Relaxed surfaces of CaThCe2N4 (Cmmm)

Miller indices refer to the conventional cell with roughly a = 7.2 Å, b = 10.2 Å, c = 3.6 Å. A slab's termination, or an adsorbate's site, needn't be the most stable one. Unless it was free, the lattice is the bulk crystal's, which may come from another functional.

A (010) slab (3 Ca, 6 Ce, 12 N and 3 Th atoms, net moment 5.1 μB), relaxed in r2SCAN with the first 8 atoms held:
24
Lattice="3.6399 0 0 0 7.2059 0 0 0 28.4651" pbc="T T F"
N 0 3.603 12.923
N 0 0 13.048
Ce 1.82 1.801 12.985
Ce 1.82 5.404 12.985
Th 0 0 15.542
N 1.82 1.69 15.542
Ca 0 3.603 15.542
N 1.82 5.516 15.542
Ce 1.82 1.75 7.915
Ce 1.82 5.456 7.915
N 0 0 7.966
N 0 3.603 8.042
N 1.82 1.9 10.297
N 1.82 5.305 10.297
Ca 0 0 10.417
Th 0 3.603 10.415
N 0 0 18.063
Ce 1.82 1.803 18.109
Ce 1.82 5.403 18.109
N 0 3.603 18.34
Ca 0 0 20.533
N 1.82 1.958 20.491
N 1.82 5.248 20.491
Th 0 3.603 20.67

A (201) slab (4 Ca, 8 Ce, 16 N and 4 Th atoms, net moment 7.4 μB), relaxed in r2SCAN:
32
Lattice="7.2369 0 0 0.012 7.2369 0 0 0 23.461" pbc="T T F"
Ce 5.478 1.795 7.914
Ce 1.804 5.475 7.914
Th 5.462 5.453 7.898
Ca 1.797 1.794 8.035
N 7.169 7.157 7.967
N 3.72 3.714 8.059
N 7.174 3.685 8.112
N 3.697 7.168 8.112
N 5.4 5.391 10.236
N 5.404 1.846 10.295
N 1.855 5.401 10.295
Th 3.625 3.619 10.44
Ce 7.24 3.623 10.445
Ce 3.635 7.234 10.445
Ca 7.245 7.233 10.409
N 1.862 1.859 10.522
N 3.556 3.55 12.939
Th 1.794 1.791 13.021
Ce 5.415 1.786 13.016
Ce 1.795 5.412 13.016
Ca 5.422 5.413 13.052
N 0.018 0.018 13.225
N 3.563 0.008 13.166
N 0.014 3.563 13.166
N 5.481 1.724 15.349
N 1.734 5.478 15.349
N 1.698 1.695 15.402
Ca 3.621 3.615 15.426
Ce 7.177 3.614 15.547
N 5.499 5.489 15.494
Ce 3.626 7.171 15.547
Th 7.205 7.193 15.563
